Relaxed surfaces of Ta3Nb6O7H5 (P4/mmm)

Miller indices refer to the conventional cell with roughly a = 4.2 Å, c = 12.8 Å. A slab's termination, or an adsorbate's site, needn't be the most stable one. Unless it was free, the lattice is the bulk crystal's, which may come from another functional.

A (001) slab (5 H, 6 Nb, 7 O and 3 Ta atoms), relaxed in r2SCAN with the first 7 atoms held:
21
Lattice="4.1915 0 0 0 4.1915 0 0 0 25.6804" pbc="T T F"
H 0 0 11.844
Nb 2.096 0 11.781
Nb 0 2.096 11.781
H 2.096 2.096 11.773
Ta 2.096 2.096 13.918
O 2.096 0 13.966
O 0 2.096 13.966
H 2.096 2.096 6.673
Nb 2.096 0 7.532
Nb 0 2.096 7.532
H 0 0 7.552
O 2.096 0 9.624
O 0 2.096 9.624
Ta 2.096 2.096 9.651
O 0 0 16.033
H 2.096 2.096 16.027
Nb 2.096 0 16.127
Nb 0 2.096 16.127
Ta 2.096 2.096 18.096
O 2.096 0 18.204
O 0 2.096 18.204

A (001) slab (5 H, 6 Nb, 7 O and 3 Ta atoms), relaxed in r2SCAN with the first 7 atoms held:
21
Lattice="4.1915 0 0 0 4.1915 0 0 0 25.6458" pbc="T T F"
H 0 0 11.68
Nb 2.096 0 11.744
Nb 0 2.096 11.744
H 2.096 2.096 11.752
O 2.096 0 13.877
O 0 2.096 13.877
Ta 2.096 2.096 13.877
H 2.096 2.096 6.644
O 0 0 7.068
Nb 2.096 0 7.528
Nb 0 2.096 7.528
Ta 2.096 2.096 9.502
O 2.096 0 9.565
O 0 2.096 9.565
H 2.096 2.096 16.037
H 0 0 16.105
Nb 2.096 0 16.063
Nb 0 2.096 16.063
Ta 2.096 2.096 18.051
O 2.096 0 18.171
O 0 2.096 18.171

A (100) slab (15 H, 18 Nb, 21 O and 9 Ta atoms), relaxed in r2SCAN with the first 21 atoms held:
63
Lattice="4.1915 0 0 0 12.8546 0 0 0 25.3788" pbc="T T F"
O 2.096 0 11.642
Nb 2.096 2.134 11.642
H 0 2.197 11.642
O 2.096 4.318 11.642
O 0 6.427 11.642
Nb 2.096 6.427 11.642
O 2.096 8.536 11.642
H 0 10.657 11.642
Nb 2.096 10.721 11.642
O 0 0 13.737
Ta 2.096 0 13.737
Nb 0 2.134 13.737
H 2.096 2.126 13.737
O 0 4.318 13.737
Ta 2.096 4.271 13.737
Nb 0 6.427 13.737
H 2.096 6.427 13.737
O 0 8.536 13.737
Ta 2.096 8.583 13.737
Nb 0 10.721 13.737
H 2.096 10.729 13.737
O 0 6.427 7.411
O 2.096 0 7.455
H 0 2.163 7.536
O 2.096 4.279 7.47
Nb 2.096 6.427 7.523
O 2.096 8.576 7.47
H 0 10.691 7.536
Nb 2.096 2.128 7.594
Nb 2.096 10.727 7.594
Nb 0 6.427 9.448
Ta 2.096 0 9.498
Nb 0 2.14 9.462
Ta 2.096 4.304 9.484
H 2.096 6.427 9.537
Ta 2.096 8.551 9.484
Nb 0 10.714 9.462
O 0 0 9.587
H 2.096 2.157 9.606
O 0 4.322 9.578
O 0 8.533 9.578
H 2.096 10.697 9.606
O 2.096 0 15.788
H 0 2.351 15.843
O 2.096 4.334 15.828
O 2.096 8.521 15.828
H 0 10.504 15.843
O 0 6.427 15.869
Nb 2.096 6.427 15.948
Nb 2.096 2.138 15.956
Nb 2.096 10.717 15.956
Ta 2.096 0 17.804
Nb 0 2.133 17.85
Ta 2.096 4.332 17.836
Ta 2.096 8.522 17.836
Nb 0 10.722 17.85
Nb 0 6.427 17.912
H 2.096 2.104 18.091
H 2.096 10.751 18.091
O 0 4.313 18.244
O 0 8.542 18.244
O 0 0 18.295
H 2.096 6.427 18.7

A (201) slab (30 H, 36 Nb, 42 O and 18 Ta atoms), relaxed in r2SCAN with the first 49 atoms held:
126
Lattice="4.1915 0 0 0 26.0486 0 0 0 26.9713" pbc="T T F"
O 2.096 3.588 11.248
O 0 16.612 11.248
Ta 2.096 16.565 11.24
O 0 5.669 11.587
Nb 2.096 5.669 11.587
Nb 0 18.693 11.587
H 2.096 18.693 11.587
O 2.096 7.75 11.926
O 0 20.775 11.926
Ta 2.096 20.821 11.934
H 0 9.844 12.268
Nb 2.096 9.907 12.278
Nb 0 22.931 12.278
H 2.096 22.939 12.279
O 2.096 12.013 12.621
O 0 25.037 12.621
Ta 2.096 25.037 12.621
Nb 0 1.094 12.964
H 2.096 1.086 12.963
Nb 2.096 14.118 12.964
H 0 14.181 12.975
Ta 2.096 3.204 13.308
O 0 3.251 13.316
O 2.096 16.275 13.316
Nb 0 5.332 13.655
H 2.096 5.332 13.655
O 0 18.356 13.655
Nb 2.096 18.356 13.655
O 0 7.413 13.995
Ta 2.096 7.46 14.002
O 2.096 20.437 13.995
Nb 0 9.57 14.346
H 2.096 9.577 14.348
H 0 22.531 14.336
Nb 2.096 22.594 14.346
O 0 11.675 14.69
Ta 2.096 11.675 14.69
O 2.096 24.7 14.69
H 0 0.82 15.043
Nb 2.096 0.757 15.033
Nb 0 13.781 15.033
H 2.096 13.773 15.032
O 2.096 2.913 15.384
O 0 15.938 15.384
Ta 2.096 15.891 15.377
O 0 4.995 15.724
Nb 2.096 4.995 15.724
Nb 0 18.019 15.724
H 2.096 18.019 15.724
O 0 21.832 6.873
O 0 6.455 7.367
Nb 2.096 6.573 7.521
H 2.096 19.643 7.471
Nb 0 19.888 7.604
H 2.096 23.703 7.563
O 2.096 8.57 7.832
Ta 2.096 21.599 7.927
Nb 0 23.559 8.094
O 0 25.766 8.111
H 0 10.59 8.241
Nb 2.096 10.631 8.31
O 2.096 12.715 8.496
Ta 2.096 25.589 8.623
H 2.096 1.972 8.802
H 0 14.824 8.921
Nb 0 1.732 8.959
Nb 2.096 14.778 8.983
O 0 3.891 9.126
Ta 2.096 3.967 9.225
O 2.096 16.879 9.212
Nb 0 6.007 9.371
O 0 18.937 9.433
H 2.096 6.021 9.5
Nb 2.096 18.957 9.462
Ta 2.096 8.139 9.843
O 0 8.077 9.893
O 2.096 21.107 9.925
Nb 0 10.267 10.14
H 0 23.303 10.183
Nb 2.096 23.252 10.169
H 2.096 10.216 10.286
Ta 2.096 12.363 10.524
O 0 12.354 10.611
O 2.096 25.337 10.594
Nb 2.096 1.43 10.794
Nb 0 14.485 10.81
H 0 1.676 10.954
H 2.096 14.461 10.958
O 0 20.106 16.001
O 2.096 7.086 16.054
Ta 2.096 20.144 16.067
H 0 9.025 16.34
H 2.096 22.194 16.355
Nb 2.096 9.272 16.486
Nb 0 22.227 16.516
O 2.096 11.351 16.707
O 0 24.347 16.687
Ta 2.096 24.321 16.788
H 2.096 0.383 17.047
Nb 0 0.398 17.137
H 0 13.442 17.053
Nb 2.096 13.391 17.2
O 2.096 15.635 17.429
Ta 2.096 2.476 17.521
O 0 2.599 17.531
Nb 0 4.677 17.725
O 0 17.715 17.773
Nb 2.096 17.789 17.779
Ta 2.096 6.726 18.014
O 2.096 19.8 18.103
O 0 6.749 18.248
Nb 0 8.933 18.303
Nb 2.096 21.924 18.325
H 0 21.858 18.394
H 2.096 8.766 18.546
O 2.096 23.96 18.814
Ta 2.096 10.96 18.865
Nb 2.096 0.03 19.014
H 2.096 5.102 19.013
O 0 10.969 19.008
Nb 0 13.102 18.964
H 0 26.044 19.029
Ta 2.096 15.17 19.307
O 2.096 1.946 19.393
O 0 15.044 19.76
H 2.096 10.713 20.652
